Relaxed point defects in CaAl2O4 (P21/c)

Each is one defect in a periodic cell, named by the atoms that it adds and removes. Nearby atoms may have rearranged, and its site needn't be the most stable one. Unless it was free, the lattice is the bulk crystal's, which may come from another functional.

Cd in place of one Al atom (Al31Ca16CdO64, charge -1), loosely relaxed in r2SCAN:
112
Lattice="7.9374 -8.6045 -0.0152 -7.9374 -8.6045 0.0152 -7.0627 0 -10.2213" pbc="T T T"
O -4.917 -13.592 -9.864
O -4.976 -4.94 -9.873
O -13.299 -8.044 -9.785
O -11.155 -9.98 -9.565
O -3.306 -9.833 -9.637
O -5.555 -8.034 -9.488
O -5.922 -10.849 -9.448
O -5.938 -2.186 -9.444
Al -9.545 -9.454 -9.088
Al -1.687 -9.401 -9.123
Al -12.749 -9.537 -9.005
Ca -7.176 -15.407 -8.898
Al -8.939 -12.408 -8.878
Al -4.891 -9.534 -8.929
Al -9.016 -3.79 -8.871
Al -5.746 -12.461 -8.818
Ca -7.235 -6.728 -8.823
Ca -3.547 -6.496 -8.801
Al -5.775 -3.81 -8.819
Ca -11.439 -6.555 -8.709
O -7.36 -13.075 -8.481
O -7.405 -4.354 -8.442
O -1.575 -7.942 -8.152
O -9.024 -10.813 -8.101
O -1.225 -10.792 -8.139
O -9.488 -7.977 -8.126
O -10.024 -4.907 -7.978
O -2.1 -4.837 -8.009
O -12.452 -9.176 -7.311
O -5.48 -15.125 -7.221
O -5.007 -12.295 -7.223
O -4.561 -9.263 -7.213
O -5.517 -6.506 -7.177
O -5.048 -3.677 -7.207
O 0.754 -8.732 -6.887
O -7.198 -8.761 -6.764
Ca -3.111 -10.853 -6.576
Ca -3.113 -2.26 -6.625
Ca 0.546 -11.106 -6.55
Al -8.811 -8.148 -6.492
Al -0.864 -8.125 -6.547
Al 2.349 -8.116 -6.46
Ca -7.332 -11.1 -6.418
Al -5.605 -8.104 -6.417
Al -1.8 -13.851 -6.287
Al -1.79 -5.227 -6.322
Al -4.98 -13.751 -6.237
Al -4.98 -5.145 -6.224
O -0.687 -6.509 -5.913
O -8.643 -6.531 -5.846
O -3.391 -14.273 -5.708
O -3.373 -5.642 -5.72
O -1.238 -12.346 -5.536
O -9.671 -9.269 -5.463
O -1.692 -9.257 -5.501
O -1.221 -3.74 -5.524
O -5.878 -13.378 -4.78
O 2.563 -7.994 -4.727
O -5.4 -7.898 -4.682
O -5.832 -4.883 -4.709
O 1.55 -10.764 -4.565
O -3.655 -11.566 -4.463
O -3.672 -2.953 -4.499
O -6.346 -10.652 -4.376
Al -2.043 -12.069 -3.988
Al -2.068 -3.468 -3.996
Al -5.272 -11.945 -3.926
Ca 0.319 -6.123 -3.866
Al -5.279 -3.376 -3.942
Al 1.697 -9.206 -3.786
Al -1.463 -9.104 -3.772
Ca -7.59 -6.165 -3.794
Al -9.436 -9.126 -3.734
Al -6.212 -9.066 -3.67
Ca -3.946 -6.315 -3.573
Ca -3.946 -14.979 -3.546
O 0.136 -8.481 -3.42
O -7.842 -8.495 -3.342
O -1.94 -13.553 -3.044
O -1.551 -10.698 -2.998
O -1.947 -4.95 -3.046
O -1.585 -2.114 -2.979
O 5.383 -8.065 -2.865
O -2.514 -8.023 -2.882
O 1.988 -6.157 -2.373
O -4.876 -3.885 -2.289
O -5.009 -12.206 -2.209
O 2.319 -9.733 -2.229
O -5.943 -6.439 -2.114
O -5.517 -9.249 -2.047
O 0.377 -12.739 -1.771
O 0.279 -4.057 -1.643
Ca -3.528 -10.656 -1.497
Ca 4.335 -10.714 -1.519
Al -1.225 -13.395 -1.428
Al 1.934 -13.444 -1.376
Al -1.302 -4.76 -1.404
Al 1.883 -4.729 -1.385
Ca 0.141 -10.446 -1.298
Ca 0.119 -1.777 -1.305
Cd 2.44 -7.865 -1.184
Al -2.213 -7.661 -1.182
Al 5.777 -7.612 -1.197
Al -5.423 -7.771 -1.103
O -0.929 -15.014 -0.829
O -1.137 -6.368 -0.726
O -3.818 -7.251 -0.623
O 4.317 -6.908 -0.617
O -2.06 -12.252 -0.392
O -1.675 -9.162 -0.405
O 6.27 -9.129 -0.394
O -2.204 -3.667 -0.37

Cd in place of one Al atom (Al31Ca16CdO64, charge +1), loosely relaxed in r2SCAN:
112
Lattice="7.9374 -8.6045 -0.0152 -7.9374 -8.6045 0.0152 -7.0627 0 -10.2213" pbc="T T T"
O -4.95 -13.557 -9.821
O -13.391 -8.04 -9.787
O -4.878 -4.86 -9.791
O -3.361 -9.824 -9.707
O -11.212 -9.968 -9.569
O -5.59 -7.904 -9.493
O -5.984 -10.797 -9.421
O -5.968 -2.185 -9.361
Al -1.754 -9.454 -9.154
Al -9.606 -9.484 -9.052
Al -12.786 -9.503 -8.986
Al -4.935 -9.457 -9.019
Ca -7.232 -15.345 -8.876
Al -9.021 -12.417 -8.902
Al -8.765 -3.799 -8.934
Al -5.797 -12.414 -8.802
Ca -3.657 -6.609 -8.736
Al -5.673 -3.774 -8.698
Ca -7.343 -6.709 -8.554
Ca -11.454 -6.54 -8.647
O -7.418 -13.026 -8.493
O -1.214 -10.835 -8.225
O -1.656 -7.981 -8.216
O -9.822 -4.978 -8.178
O -7.261 -4.344 -8.2
O -9.117 -10.847 -8.065
O -9.517 -8.012 -8.087
O -2.169 -4.886 -8.065
O -4.544 -9.188 -7.299
O -12.476 -9.12 -7.295
O -5.58 -15.088 -7.2
O -5.094 -12.244 -7.179
O -5.481 -6.484 -7.112
O -4.936 -3.628 -7.104
O 0.701 -8.748 -6.904
O -7.198 -8.727 -6.775
Ca -3.151 -10.814 -6.593
Al -0.925 -8.14 -6.616
Ca -7.372 -11.064 -6.467
Ca 0.561 -11.083 -6.517
Al -8.824 -8.15 -6.462
Al 2.274 -8.092 -6.477
Ca -3.147 -2.182 -6.537
Al -1.705 -13.816 -6.445
Al -5.588 -8.108 -6.399
Al -1.829 -5.209 -6.38
Al -4.968 -13.733 -6.271
Al -4.942 -5.12 -6.164
O -0.699 -6.497 -6.098
O -3.329 -14.292 -5.996
O -8.591 -6.503 -5.904
O -1.251 -12.327 -5.607
O -3.348 -5.628 -5.646
O -1.751 -9.212 -5.512
O -1.189 -3.804 -5.478
O -9.673 -9.251 -5.42
O -5.661 -13.504 -4.662
O -5.397 -7.943 -4.664
O 2.497 -7.934 -4.735
O -5.793 -4.849 -4.651
O -3.634 -11.554 -4.461
O 1.576 -10.69 -4.494
O -6.356 -10.695 -4.381
O -3.632 -2.9 -4.357
Ca 0.309 -5.983 -4.195
Al -2.015 -12.071 -4.033
Ca -3.76 -15.119 -3.882
Al -5.236 -11.946 -3.912
Al -2.037 -3.521 -3.933
Al -5.274 -3.34 -3.898
Al -1.502 -9.079 -3.785
Al 1.612 -9.108 -3.758
Ca -7.532 -6.141 -3.809
Al -9.383 -9.193 -3.704
Al -6.237 -9.102 -3.648
Ca -3.931 -6.409 -3.566
O 0.054 -8.263 -3.495
O -7.85 -8.446 -3.337
O -1.969 -13.59 -3.108
O -1.473 -10.7 -3.063
O -1.86 -5.028 -3.014
O -1.425 -2.181 -2.968
O 5.295 -8.214 -2.864
O -2.599 -8.136 -2.801
O 2.952 -12.279 -2.197
O -5.053 -12.142 -2.176
O 2.05 -9.409 -2.091
O -5.887 -6.391 -2.099
O -5.547 -9.235 -2.027
O 0.704 -5.213 -2.001
O 0.321 -12.846 -1.782
Ca 4.125 -10.357 -1.681
O 3.128 -6.419 -1.744
Al -1.302 -13.426 -1.46
Ca -3.544 -10.575 -1.52
Al -1.002 -5.035 -1.475
Al 1.927 -13.408 -1.338
Ca 0.059 -10.626 -1.257
Cd 1.028 -7.563 -1.327
Al 5.699 -7.63 -1.262
Al 2.276 -4.854 -1.285
Al -5.463 -7.756 -1.078
Al -2.295 -7.757 -1.107
Ca 0.006 -1.78 -1.131
O -1.094 -15.029 -0.79
O 4.179 -6.734 -0.759
O -1.102 -6.574 -0.63
O -3.856 -7.264 -0.548
O -2.109 -12.254 -0.431
O -1.721 -9.26 -0.38
O 6.141 -9.122 -0.445
O -1.385 -3.685 -0.438

Cd in place of one Al atom (Al31Ca16CdO64, charge +3, atomic moments summing to 1.8 μB), loosely relaxed in r2SCAN:
112
Lattice="7.9374 -8.6045 -0.0152 -7.9374 -8.6045 0.0152 -7.0627 0 -10.2213" pbc="T T T"
O -4.954 -13.57 -9.811
O -3.317 -9.628 -9.817
O -13.444 -8.057 -9.822
O -4.864 -4.914 -9.726
O -11.2 -9.923 -9.636
O -5.637 -7.871 -9.565
O -5.904 -10.799 -9.47
O -5.907 -2.211 -9.4
Al -9.603 -9.479 -9.064
Al -4.908 -9.43 -9.104
Al -1.716 -9.428 -9.144
Al -12.773 -9.494 -9.019
Ca -7.25 -15.31 -8.856
Al -9.025 -12.405 -8.916
Al -8.776 -3.775 -8.944
Al -5.773 -12.404 -8.798
Al -5.651 -3.769 -8.671
Ca -11.454 -6.562 -8.625
Ca -3.65 -6.624 -8.568
O -7.409 -12.972 -8.498
Ca -7.456 -6.62 -8.524
O -1.3 -10.844 -8.217
O -1.606 -7.96 -8.209
O -9.742 -5.047 -8.216
O -7.263 -4.28 -8.199
O -9.156 -10.85 -8.065
O -9.508 -8.014 -8.091
O -2.132 -4.926 -8.099
O -4.516 -9.063 -7.404
O -12.45 -9.073 -7.337
O -5.609 -15.067 -7.194
O -5.087 -12.202 -7.169
O -5.565 -6.464 -7.118
O -4.927 -3.616 -7.075
O 0.722 -8.777 -6.864
O -7.211 -8.771 -6.769
Al -0.89 -8.128 -6.603
Al -1.699 -13.807 -6.469
Ca -7.392 -11.09 -6.475
Ca 0.538 -11.09 -6.48
Ca -3.18 -10.746 -6.543
Al -8.827 -8.159 -6.466
Al 2.288 -8.079 -6.495
Ca -3.161 -2.154 -6.521
Al -5.629 -8.099 -6.426
Al -1.818 -5.216 -6.404
Al -4.973 -13.71 -6.287
Al -4.963 -5.117 -6.163
O -3.331 -14.272 -6.052
O -0.666 -6.483 -6.096
O -8.604 -6.507 -5.9
O -3.361 -5.705 -5.751
O -1.285 -12.312 -5.62
O -1.718 -9.187 -5.487
O -1.199 -3.814 -5.491
O -9.689 -9.239 -5.412
O -5.626 -13.512 -4.655
O -5.412 -7.972 -4.692
O 2.523 -7.933 -4.747
O -5.766 -4.851 -4.627
O -3.641 -11.484 -4.393
O -6.387 -10.728 -4.359
O 1.572 -10.674 -4.421
O -3.632 -2.922 -4.318
Ca 0.313 -5.915 -4.202
Ca -3.683 -15.167 -3.983
Al -2.024 -12.06 -4.035
Al -5.237 -11.957 -3.889
Al -2.021 -3.522 -3.943
Al -5.277 -3.342 -3.866
Al -1.487 -9.082 -3.759
Al 1.629 -9.071 -3.764
Ca -7.512 -6.14 -3.817
Al -9.37 -9.213 -3.708
Al -6.251 -9.117 -3.66
Ca -3.922 -6.463 -3.633
O 0.074 -8.223 -3.451
O -7.857 -8.441 -3.305
O -2.013 -13.592 -3.131
O -1.426 -10.709 -3.064
O -1.839 -5.037 -3.041
O -1.423 -2.192 -2.958
O 5.285 -8.259 -2.851
O -2.604 -8.16 -2.784
O -5.077 -12.196 -2.144
O 2.884 -12.211 -2.145
O -5.837 -6.399 -2.117
O -5.565 -9.261 -2.038
O 2.034 -9.329 -2.042
O 0.702 -5.296 -1.944
O 0.301 -12.944 -1.801
Ca 4.266 -10.444 -1.692
O 3.319 -6.38 -1.683
Ca -3.548 -10.575 -1.553
Al -1.348 -13.423 -1.493
Al -1.025 -5.021 -1.484
Al 1.927 -13.439 -1.327
Al 5.776 -7.734 -1.276
Cd 0.776 -7.626 -1.324
Ca 0.026 -10.723 -1.236
Al 2.22 -4.853 -1.209
Ca 0.11 -1.76 -1.16
Al -5.465 -7.777 -1.084
Al -2.33 -7.773 -1.091
O -1.254 -14.994 -0.738
O 4.114 -6.881 -0.702
O -1.148 -6.562 -0.632
O -2.09 -12.224 -0.454
O -3.871 -7.303 -0.507
O -1.425 -3.668 -0.46
O -1.667 -9.248 -0.376
O 6.228 -9.167 -0.423

Cd in place of one Al atom (Al31Ca16CdO64, atomic moments summing to 0.9 μB), loosely relaxed in r2SCAN:
112
Lattice="7.9374 -8.6045 -0.0152 -7.9374 -8.6045 0.0152 -7.0627 0 -10.2213" pbc="T T T"
O -4.919 -13.577 -9.848
O -13.325 -8.034 -9.779
O -4.968 -4.956 -9.845
O -3.293 -9.696 -9.748
O -11.173 -9.969 -9.574
O -5.493 -7.983 -9.535
O -5.942 -2.198 -9.455
O -5.883 -10.826 -9.449
Al -9.567 -9.45 -9.084
Al -1.669 -9.384 -9.129
Al -12.768 -9.533 -9.012
Ca -7.178 -15.383 -8.861
Al -8.955 -12.396 -8.877
Al -4.874 -9.497 -8.95
Al -9.009 -3.791 -8.889
Al -5.747 -12.441 -8.808
Ca -7.231 -6.729 -8.843
Al -5.77 -3.81 -8.804
Ca -11.448 -6.561 -8.704
Ca -3.571 -6.496 -8.699
O -7.366 -13.042 -8.483
O -7.404 -4.348 -8.437
O -1.275 -10.796 -8.16
O -1.57 -7.927 -8.153
O -9.052 -10.808 -8.092
O -9.497 -7.973 -8.125
O -10.02 -4.908 -8.01
O -2.093 -4.851 -8.01
O -12.467 -9.174 -7.317
O -5.502 -15.117 -7.21
O -5.041 -12.273 -7.194
O -4.531 -9.228 -7.241
O -5.526 -6.504 -7.174
O -5.046 -3.674 -7.195
O 0.743 -8.735 -6.887
O -7.195 -8.765 -6.788
Ca -3.127 -2.242 -6.615
Ca 0.528 -11.096 -6.545
Ca -3.124 -10.852 -6.55
Al -8.809 -8.145 -6.499
Al -0.87 -8.119 -6.537
Al 2.337 -8.115 -6.463
Ca -7.355 -11.094 -6.422
Al -5.609 -8.106 -6.419
Al -1.787 -13.847 -6.321
Al -1.785 -5.229 -6.318
Al -4.989 -13.745 -6.235
Al -4.983 -5.143 -6.219
O -8.636 -6.526 -5.856
O -0.678 -6.506 -5.894
O -3.384 -14.27 -5.761
O -3.374 -5.659 -5.736
O -1.246 -12.345 -5.547
O -9.671 -9.258 -5.459
O -1.704 -9.257 -5.503
O -1.226 -3.741 -5.524
O -5.834 -13.421 -4.726
O 2.555 -7.992 -4.728
O -5.429 -7.908 -4.682
O -5.82 -4.886 -4.7
O 1.544 -10.762 -4.554
O -3.673 -2.943 -4.477
O -3.658 -11.564 -4.443
O -6.368 -10.669 -4.355
Al -2.04 -12.075 -3.992
Al -2.071 -3.485 -3.999
Al -5.273 -11.948 -3.903
Al -5.285 -3.376 -3.94
Al 1.666 -9.193 -3.798
Al -1.475 -9.112 -3.773
Ca -7.569 -6.155 -3.821
Ca 0.346 -6.135 -3.846
Al -9.45 -9.144 -3.731
Al -6.245 -9.071 -3.663
Ca -3.903 -14.979 -3.649
Ca -3.951 -6.35 -3.583
O 0.116 -8.456 -3.44
O -7.875 -8.48 -3.328
O -1.947 -13.57 -3.054
O -1.972 -4.97 -3.054
O -1.536 -10.71 -3.002
O -1.572 -2.135 -2.98
O -2.547 -8.062 -2.871
O 5.321 -8.119 -2.835
O 2.121 -6.238 -2.312
O -4.914 -3.849 -2.271
O -5 -12.22 -2.188
O 2.268 -9.697 -2.215
O -5.957 -6.429 -2.106
O -5.552 -9.251 -2.041
O 0.358 -12.746 -1.756
O 0.316 -4.173 -1.726
Ca 4.364 -10.761 -1.553
Ca -3.536 -10.628 -1.506
Al -1.251 -13.368 -1.436
Al 1.92 -13.437 -1.359
Al -1.294 -4.796 -1.426
Al 1.932 -4.761 -1.354
Ca 0.119 -10.452 -1.28
Ca 0.137 -1.845 -1.319
Cd 2.663 -7.93 -1.159
Al -2.233 -7.676 -1.177
Al 5.828 -7.644 -1.219
Al -5.445 -7.769 -1.098
O -0.983 -14.985 -0.793
O -1.146 -6.39 -0.731
O -3.835 -7.255 -0.622
O 4.399 -6.792 -0.602
O -2.08 -12.234 -0.392
O -1.682 -9.169 -0.395
O 6.308 -9.127 -0.392
O -2.141 -3.651 -0.398

Cd in place of one Al atom (Al31Ca16CdO64, charge +2, atomic moments summing to 0.9 μB), loosely relaxed in r2SCAN:
112
Lattice="7.9374 -8.6045 -0.0152 -7.9374 -8.6045 0.0152 -7.0627 0 -10.2213" pbc="T T T"
O -4.949 -13.557 -9.818
O -3.343 -9.778 -9.753
O -13.416 -8.046 -9.804
O -4.871 -4.884 -9.77
O -11.209 -9.956 -9.585
O -5.596 -7.903 -9.538
O -5.96 -10.797 -9.439
O -5.949 -2.193 -9.375
Al -1.74 -9.451 -9.154
Al -9.606 -9.484 -9.054
Al -4.917 -9.458 -9.052
Al -12.784 -9.497 -8.998
Ca -7.235 -15.33 -8.871
Al -9.021 -12.414 -8.904
Al -8.765 -3.792 -8.932
Al -5.789 -12.41 -8.798
Ca -3.65 -6.62 -8.684
Al -5.662 -3.772 -8.692
Ca -11.451 -6.541 -8.641
O -7.414 -13.009 -8.495
Ca -7.387 -6.678 -8.532
O -1.234 -10.835 -8.216
O -1.637 -7.979 -8.217
O -9.795 -5 -8.187
O -7.256 -4.324 -8.196
O -9.129 -10.849 -8.064
O -9.511 -8.013 -8.089
O -2.161 -4.897 -8.075
O -12.468 -9.108 -7.308
O -4.525 -9.141 -7.341
O -5.584 -15.078 -7.204
O -5.095 -12.225 -7.173
O -5.501 -6.48 -7.122
O -4.931 -3.622 -7.094
O 0.711 -8.759 -6.887
O -7.195 -8.739 -6.785
Ca -3.158 -10.792 -6.578
Al -0.911 -8.14 -6.614
Al -1.699 -13.815 -6.45
Ca -7.387 -11.069 -6.466
Ca 0.554 -11.086 -6.506
Al -8.819 -8.157 -6.465
Al 2.282 -8.084 -6.489
Ca -3.149 -2.172 -6.54
Al -5.595 -8.107 -6.411
Al -1.825 -5.215 -6.389
Al -4.968 -13.723 -6.279
Al -4.946 -5.12 -6.167
O -0.689 -6.497 -6.101
O -3.329 -14.285 -6.016
O -8.588 -6.507 -5.907
O -3.351 -5.648 -5.674
O -1.257 -12.326 -5.604
O -1.731 -9.204 -5.496
O -1.185 -3.82 -5.471
O -9.663 -9.259 -5.42
O -5.648 -13.505 -4.661
O -5.4 -7.952 -4.676
O 2.514 -7.928 -4.744
O -5.785 -4.844 -4.648
O -3.636 -11.528 -4.441
O -6.368 -10.706 -4.372
O 1.572 -10.676 -4.446
O -3.634 -2.905 -4.344
Ca 0.294 -5.929 -4.211
Al -2.02 -12.067 -4.03
Ca -3.73 -15.123 -3.922
Al -5.235 -11.949 -3.907
Al -2.035 -3.524 -3.934
Al -5.275 -3.339 -3.889
Al -1.498 -9.078 -3.769
Al 1.616 -9.076 -3.776
Ca -7.521 -6.142 -3.816
Al -9.375 -9.202 -3.707
Al -6.24 -9.106 -3.653
Ca -3.926 -6.436 -3.591
O 0.065 -8.24 -3.456
O -7.851 -8.445 -3.321
O -1.991 -13.59 -3.11
O -1.458 -10.701 -3.06
O -1.86 -5.028 -3.011
O -1.429 -2.185 -2.961
O 5.285 -8.236 -2.866
O -2.595 -8.137 -2.791
O -5.062 -12.172 -2.168
O 2.903 -12.216 -2.17
O 2.054 -9.37 -2.075
O -5.868 -6.381 -2.107
O -5.542 -9.234 -2.036
O 0.7 -5.256 -1.977
O 0.308 -12.88 -1.792
Ca 4.223 -10.402 -1.684
O 3.166 -6.44 -1.737
Al -1.322 -13.425 -1.469
Ca -3.557 -10.577 -1.524
Al -1.016 -5.03 -1.467
Al 1.92 -13.41 -1.331
Al 5.719 -7.667 -1.273
Cd 0.902 -7.577 -1.338
Al 2.26 -4.868 -1.261
Ca 0.011 -10.682 -1.226
Al -5.466 -7.754 -1.08
Al -2.313 -7.76 -1.094
Ca 0.048 -1.765 -1.141
O -1.151 -15.019 -0.775
O 4.142 -6.804 -0.752
O -1.117 -6.573 -0.618
O -3.866 -7.265 -0.536
O -2.104 -12.242 -0.436
O -1.708 -9.257 -0.379
O 6.164 -9.141 -0.447
O -1.392 -3.675 -0.438
